Relaxed surfaces of ZrIr2Si (Pnma)

Miller indices refer to the conventional cell with roughly a = 7.0 Å, b = 6.8 Å, c = 5.3 Å. A slab's termination, or an adsorbate's site, needn't be the most stable one. Unless it was free, the lattice is the bulk crystal's, which may come from another functional.

A (110) slab (16 Ir, 8 Si and 8 Zr atoms), relaxed in RPBE:
32
Lattice="5.2703 0 0 0 9.8631 0 0 0 23.4823" pbc="T T F"
Si 4.557 9.137 7.516
Ir 3.162 1.218 7.716
Ir 4.783 6.766 8.002
Zr 4.561 3.92 8.172
Ir 1.911 5.561 8.219
Zr 1.916 8.483 8.277
Si 1.912 3.165 8.421
Ir 0.513 1.128 8.476
Si 3.313 6.638 9.909
Ir 4.775 8.695 10.023
Zr 3.275 1.333 10.319
Ir 3.164 4.205 10.465
Ir 0.553 3.088 10.562
Zr 0.662 6.001 10.627
Si 0.66 0.682 11.024
Ir 2.119 8.485 11.029
Si 4.611 4.197 12.458
Ir 3.151 6.258 12.454
Ir 4.717 1.792 12.921
Zr 4.609 8.741 12.855
Ir 2.107 0.675 13.018
Zr 1.995 3.546 13.163
Ir 0.495 6.048 13.459
Si 1.958 8.104 13.573
Ir 4.758 3.751 15.006
Si 3.358 1.714 15.061
Zr 3.354 6.259 15.205
Zr 0.709 0.959 15.31
Ir 3.36 9.182 15.263
Ir 0.487 7.977 15.481
Ir 2.109 3.661 15.767
Si 0.713 5.605 15.966

A (110) slab with H added as an adsorbate (1 H, 32 Ir, 16 Si and 16 Zr atoms), relaxed in RPBE with the first 32 atoms held:
65
Lattice="-10.5405 0 0 -5.2703 -9.8631 0 0 0 23.4823" pbc="T T F"
Si -5.983 -0.726 6.266
Si -0.713 -0.726 6.266
Ir -12.649 -8.645 6.466
Ir -7.379 -8.645 6.466
Ir -11.027 -3.097 6.752
Ir -5.757 -3.097 6.752
Zr -11.249 -5.943 6.922
Zr -5.979 -5.943 6.922
Ir -8.63 -4.302 6.969
Ir -3.36 -4.302 6.969
Zr -8.624 -1.38 7.027
Zr -3.354 -1.38 7.027
Ir -10.028 -8.735 7.226
Ir -4.758 -8.735 7.226
Si -13.899 -6.698 7.171
Si -8.629 -6.698 7.171
Si -7.228 -3.225 8.659
Si -1.958 -3.225 8.659
Ir -11.035 -1.168 8.773
Ir -5.765 -1.168 8.773
Zr -12.535 -8.53 9.069
Zr -7.265 -8.53 9.069
Ir -12.647 -5.658 9.215
Ir -7.377 -5.658 9.215
Ir -9.987 -6.775 9.312
Ir -4.717 -6.775 9.312
Zr -9.879 -3.862 9.377
Zr -4.609 -3.862 9.377
Si -15.151 -9.181 9.774
Si -9.881 -9.181 9.774
Ir -8.421 -1.378 9.779
Ir -3.151 -1.378 9.779
Si -11.196 -5.665 11.206
Si -5.921 -5.651 11.218
Ir -7.39 -3.61 11.193
Ir -2.114 -3.601 11.199
Zr -5.941 -1.123 11.599
Zr -0.678 -1.117 11.622
Ir -11.09 -8.071 11.663
Ir -5.83 -8.064 11.661
Ir -13.705 -9.179 11.762
Ir -8.437 -9.202 11.783
Zr -13.813 -6.314 11.911
Zr -8.539 -6.322 11.915
Ir -10.042 -3.814 12.204
Ir -4.777 -3.779 12.237
Si -8.589 -1.764 12.306
Si -3.339 -1.764 12.343
Ir -11.051 -6.11 13.745
Si -7.179 -8.161 13.809
Si -12.44 -8.145 13.812
Ir -5.78 -6.113 13.754
Zr -7.166 -3.586 13.945
Zr -12.458 -3.614 13.951
Ir -7.232 -0.685 13.996
Ir -1.889 -0.7 14.02
Zr -15.096 -8.899 14.054
Zr -9.836 -8.915 14.087
Ir -10.04 -1.888 14.226
Ir -4.742 -1.866 14.324
Ir -13.707 -6.193 14.509
Ir -8.423 -6.205 14.515
Si -9.814 -4.261 14.701
Si -4.565 -4.241 14.735
H -4.535 -0.828 15.609

A (110) slab with H added as an adsorbate (1 H, 32 Ir, 16 Si and 16 Zr atoms), relaxed in RPBE with the first 32 atoms held:
65
Lattice="-10.5405 0 0 -5.2703 -9.8631 0 0 0 23.4823" pbc="T T F"
Si -5.983 -0.726 6.266
Si -0.713 -0.726 6.266
Ir -12.649 -8.645 6.466
Ir -7.379 -8.645 6.466
Ir -11.027 -3.097 6.752
Ir -5.757 -3.097 6.752
Zr -11.249 -5.943 6.922
Zr -5.979 -5.943 6.922
Ir -8.63 -4.302 6.969
Ir -3.36 -4.302 6.969
Zr -8.624 -1.38 7.027
Zr -3.354 -1.38 7.027
Ir -10.028 -8.735 7.226
Ir -4.758 -8.735 7.226
Si -13.899 -6.698 7.171
Si -8.629 -6.698 7.171
Si -7.228 -3.225 8.659
Si -1.958 -3.225 8.659
Ir -11.035 -1.168 8.773
Ir -5.765 -1.168 8.773
Zr -12.535 -8.53 9.069
Zr -7.265 -8.53 9.069
Ir -12.647 -5.658 9.215
Ir -7.377 -5.658 9.215
Ir -9.987 -6.775 9.312
Ir -4.717 -6.775 9.312
Zr -9.879 -3.862 9.377
Zr -4.609 -3.862 9.377
Si -15.151 -9.181 9.774
Si -9.881 -9.181 9.774
Ir -8.421 -1.378 9.779
Ir -3.151 -1.378 9.779
Si -11.197 -5.664 11.206
Si -5.925 -5.654 11.21
Ir -7.397 -3.606 11.197
Ir -2.115 -3.597 11.206
Zr -5.939 -1.121 11.607
Zr -0.672 -1.111 11.627
Ir -11.093 -8.07 11.662
Ir -5.828 -8.066 11.653
Ir -13.704 -9.18 11.764
Ir -8.429 -9.213 11.779
Zr -13.814 -6.311 11.914
Zr -8.539 -6.319 11.914
Ir -10.041 -3.815 12.207
Ir -4.791 -3.792 12.22
Si -8.588 -1.755 12.328
Si -3.321 -1.768 12.33
Ir -11.056 -6.111 13.742
Ir -5.789 -6.12 13.748
Si -7.177 -8.171 13.798
Si -12.454 -8.147 13.82
Zr -15.109 -8.923 14.045
Zr -12.467 -3.626 13.957
Zr -7.17 -3.585 13.952
Ir -7.179 -0.685 14.001
Zr -9.84 -8.875 14.07
Ir -1.934 -0.699 14.104
Ir -10.087 -1.892 14.222
Ir -4.708 -1.891 14.292
Ir -13.716 -6.199 14.514
Ir -8.427 -6.212 14.513
Si -9.815 -4.264 14.705
Si -4.576 -4.255 14.721
H -3.626 -0.786 15.166

A (110) slab with H added as an adsorbate (1 H, 32 Ir, 16 Si and 16 Zr atoms), relaxed in RPBE with the first 32 atoms held:
65
Lattice="-10.5405 0 0 -5.2703 -9.8631 0 0 0 23.4823" pbc="T T F"
Si -5.983 -0.726 6.266
Si -0.713 -0.726 6.266
Ir -12.649 -8.645 6.466
Ir -7.379 -8.645 6.466
Ir -11.027 -3.097 6.752
Ir -5.757 -3.097 6.752
Zr -11.249 -5.943 6.922
Zr -5.979 -5.943 6.922
Ir -8.63 -4.302 6.969
Ir -3.36 -4.302 6.969
Zr -8.624 -1.38 7.027
Zr -3.354 -1.38 7.027
Ir -10.028 -8.735 7.226
Ir -4.758 -8.735 7.226
Si -13.899 -6.698 7.171
Si -8.629 -6.698 7.171
Si -7.228 -3.225 8.659
Si -1.958 -3.225 8.659
Ir -11.035 -1.168 8.773
Ir -5.765 -1.168 8.773
Zr -12.535 -8.53 9.069
Zr -7.265 -8.53 9.069
Ir -12.647 -5.658 9.215
Ir -7.377 -5.658 9.215
Ir -9.987 -6.775 9.312
Ir -4.717 -6.775 9.312
Zr -9.879 -3.862 9.377
Zr -4.609 -3.862 9.377
Si -15.151 -9.181 9.774
Si -9.881 -9.181 9.774
Ir -8.421 -1.378 9.779
Ir -3.151 -1.378 9.779
Si -11.202 -5.665 11.211
Si -5.93 -5.663 11.207
Ir -7.387 -3.602 11.2
Ir -2.125 -3.605 11.2
Zr -5.934 -1.123 11.606
Zr -0.669 -1.139 11.603
Ir -11.089 -8.082 11.673
Ir -5.821 -8.069 11.665
Ir -13.709 -9.187 11.77
Ir -8.431 -9.211 11.785
Zr -13.818 -6.324 11.905
Zr -8.548 -6.324 11.901
Ir -10.039 -3.813 12.216
Ir -4.769 -3.811 12.21
Si -8.586 -1.756 12.317
Si -3.324 -1.761 12.34
Ir -11.054 -6.113 13.746
Ir -5.786 -6.093 13.745
Si -12.454 -8.137 13.815
Si -7.175 -8.117 13.803
Zr -12.451 -3.615 13.931
Zr -7.208 -3.591 13.955
Ir -7.188 -0.663 14.014
Ir -1.93 -0.624 14.03
Zr -15.099 -8.898 14.062
Zr -9.828 -8.904 14.071
Ir -4.807 -1.886 14.238
Ir -9.983 -1.909 14.284
Ir -13.711 -6.195 14.511
Ir -8.439 -6.192 14.509
Si -9.837 -4.263 14.732
Si -4.559 -4.249 14.716
H -0.512 -0.822 15.233

A (110) slab with H added as an adsorbate (1 H, 32 Ir, 16 Si and 16 Zr atoms), relaxed in RPBE with the first 32 atoms held:
65
Lattice="-10.5405 0 0 -5.2703 -9.8631 0 0 0 23.4823" pbc="T T F"
Si -5.983 -0.726 6.266
Si -0.713 -0.726 6.266
Ir -12.649 -8.645 6.466
Ir -7.379 -8.645 6.466
Ir -11.027 -3.097 6.752
Ir -5.757 -3.097 6.752
Zr -11.249 -5.943 6.922
Zr -5.979 -5.943 6.922
Ir -8.63 -4.302 6.969
Ir -3.36 -4.302 6.969
Zr -8.624 -1.38 7.027
Zr -3.354 -1.38 7.027
Ir -10.028 -8.735 7.226
Ir -4.758 -8.735 7.226
Si -13.899 -6.698 7.171
Si -8.629 -6.698 7.171
Si -7.228 -3.225 8.659
Si -1.958 -3.225 8.659
Ir -11.035 -1.168 8.773
Ir -5.765 -1.168 8.773
Zr -12.535 -8.53 9.069
Zr -7.265 -8.53 9.069
Ir -12.647 -5.658 9.215
Ir -7.377 -5.658 9.215
Ir -9.987 -6.775 9.312
Ir -4.717 -6.775 9.312
Zr -9.879 -3.862 9.377
Zr -4.609 -3.862 9.377
Si -15.151 -9.181 9.774
Si -9.881 -9.181 9.774
Ir -8.421 -1.378 9.779
Ir -3.151 -1.378 9.779
Si -11.199 -5.672 11.205
Si -5.923 -5.67 11.17
Ir -7.389 -3.617 11.201
Ir -2.125 -3.612 11.201
Zr -5.934 -1.13 11.607
Zr -0.665 -1.11 11.616
Ir -11.093 -8.074 11.674
Ir -5.801 -8.018 11.709
Ir -13.713 -9.201 11.778
Ir -8.432 -9.201 11.76
Zr -13.82 -6.33 11.937
Zr -8.531 -6.319 11.924
Ir -10.052 -3.815 12.204
Ir -4.783 -3.884 12.254
Si -8.582 -1.77 12.319
Si -3.316 -1.781 12.318
Si -12.449 -8.167 13.811
Si -7.201 -8.187 13.763
Ir -11.021 -6.132 13.758
Ir -5.75 -6.148 13.949
Zr -12.422 -3.609 13.945
Zr -7.178 -3.615 13.954
Ir -7.193 -0.701 14.024
Ir -1.914 -0.708 14.02
Zr -15.097 -8.934 14.082
Zr -9.834 -8.915 14.06
Ir -10.037 -1.895 14.236
Ir -4.784 -1.89 14.219
Ir -13.614 -6.181 14.541
Ir -8.44 -6.232 14.538
Si -9.808 -4.271 14.714
Si -4.504 -4.242 14.737
H -5.8 -6.625 15.481

A (110) slab with OH added as an adsorbate (1 H, 32 Ir, 1 O, 16 Si and 16 Zr atoms), relaxed in RPBE with the first 32 atoms held:
66
Lattice="-10.5405 0 0 -5.2703 -9.8631 0 0 0 23.4823" pbc="T T F"
Si -5.983 -0.726 6.266
Si -0.713 -0.726 6.266
Ir -12.649 -8.645 6.466
Ir -7.379 -8.645 6.466
Ir -11.027 -3.097 6.752
Ir -5.757 -3.097 6.752
Zr -11.249 -5.943 6.922
Zr -5.979 -5.943 6.922
Ir -8.63 -4.302 6.969
Ir -3.36 -4.302 6.969
Zr -8.624 -1.38 7.027
Zr -3.354 -1.38 7.027
Ir -10.028 -8.735 7.226
Ir -4.758 -8.735 7.226
Si -13.899 -6.698 7.171
Si -8.629 -6.698 7.171
Si -7.228 -3.225 8.659
Si -1.958 -3.225 8.659
Ir -11.035 -1.168 8.773
Ir -5.765 -1.168 8.773
Zr -12.535 -8.53 9.069
Zr -7.265 -8.53 9.069
Ir -12.647 -5.658 9.215
Ir -7.377 -5.658 9.215
Ir -9.987 -6.775 9.312
Ir -4.717 -6.775 9.312
Zr -9.879 -3.862 9.377
Zr -4.609 -3.862 9.377
Si -15.151 -9.181 9.774
Si -9.881 -9.181 9.774
Ir -8.421 -1.378 9.779
Ir -3.151 -1.378 9.779
Si -5.928 -5.668 11.204
Si -11.19 -5.639 11.221
Ir -7.39 -3.602 11.198
Ir -2.115 -3.606 11.188
Zr -5.947 -1.119 11.607
Zr -0.664 -1.098 11.62
Ir -11.107 -8.052 11.654
Ir -5.83 -8.07 11.653
Ir -13.73 -9.218 11.809
Ir -8.44 -9.175 11.752
Zr -13.814 -6.329 11.908
Zr -8.55 -6.306 11.91
Ir -4.78 -3.816 12.2
Ir -10.048 -3.767 12.25
Si -3.319 -1.77 12.284
Si -8.611 -1.767 12.357
Ir -5.777 -6.114 13.745
Si -12.451 -8.161 13.786
Si -7.175 -8.154 13.782
Ir -11.049 -6.113 13.76
Zr -12.439 -3.583 13.94
Zr -7.168 -3.617 13.945
Zr -9.831 -8.895 14.047
Ir -7.127 -0.703 13.997
Ir -1.995 -0.698 13.993
Zr -15.102 -8.855 14.2
Ir -4.741 -1.896 14.22
Ir -10.048 -1.897 14.333
Ir -13.687 -6.202 14.515
Ir -8.421 -6.201 14.511
Si -9.823 -4.262 14.729
Si -4.541 -4.264 14.702
O -9.803 -0.338 15.876
H -8.953 -0.503 16.323

A (110) slab with OH added as an adsorbate (1 H, 32 Ir, 1 O, 16 Si and 16 Zr atoms), relaxed in RPBE with the first 32 atoms held:
66
Lattice="-10.5405 0 0 -5.2703 -9.8631 0 0 0 23.4823" pbc="T T F"
Si -5.983 -0.726 6.266
Si -0.713 -0.726 6.266
Ir -12.649 -8.645 6.466
Ir -7.379 -8.645 6.466
Ir -11.027 -3.097 6.752
Ir -5.757 -3.097 6.752
Zr -11.249 -5.943 6.922
Zr -5.979 -5.943 6.922
Ir -8.63 -4.302 6.969
Ir -3.36 -4.302 6.969
Zr -8.624 -1.38 7.027
Zr -3.354 -1.38 7.027
Ir -10.028 -8.735 7.226
Ir -4.758 -8.735 7.226
Si -13.899 -6.698 7.171
Si -8.629 -6.698 7.171
Si -7.228 -3.225 8.659
Si -1.958 -3.225 8.659
Ir -11.035 -1.168 8.773
Ir -5.765 -1.168 8.773
Zr -12.535 -8.53 9.069
Zr -7.265 -8.53 9.069
Ir -12.647 -5.658 9.215
Ir -7.377 -5.658 9.215
Ir -9.987 -6.775 9.312
Ir -4.717 -6.775 9.312
Zr -9.879 -3.862 9.377
Zr -4.609 -3.862 9.377
Si -15.151 -9.181 9.774
Si -9.881 -9.181 9.774
Ir -8.421 -1.378 9.779
Ir -3.151 -1.378 9.779
Si -11.198 -5.666 11.205
Si -5.933 -5.664 11.204
Ir -7.374 -3.591 11.194
Ir -2.115 -3.602 11.198
Zr -5.917 -1.083 11.644
Zr -0.658 -1.115 11.612
Ir -11.097 -8.07 11.652
Ir -5.818 -8.069 11.661
Ir -13.7 -9.191 11.763
Ir -8.458 -9.196 11.787
Zr -13.817 -6.314 11.905
Zr -8.551 -6.326 11.907
Ir -10.041 -3.805 12.199
Ir -4.77 -3.821 12.201
Si -8.576 -1.76 12.31
Si -3.306 -1.755 12.321
Si -7.218 -8.166 13.748
Ir -11.038 -6.097 13.731
Ir -5.779 -6.129 13.743
Si -12.424 -8.168 13.759
Zr -12.455 -3.615 13.945
Zr -7.178 -3.614 13.936
Ir -7.205 -0.702 14.024
Ir -1.893 -0.7 14.01
Zr -15.108 -8.875 14.053
Ir -10.034 -1.87 14.222
Ir -4.775 -1.912 14.227
Zr -9.837 -8.916 14.455
Ir -13.676 -6.228 14.509
Ir -8.408 -6.16 14.502
Si -4.545 -4.292 14.691
Si -9.83 -4.238 14.71
O -9.754 -8.874 16.388
H -9.48 -8.857 17.311
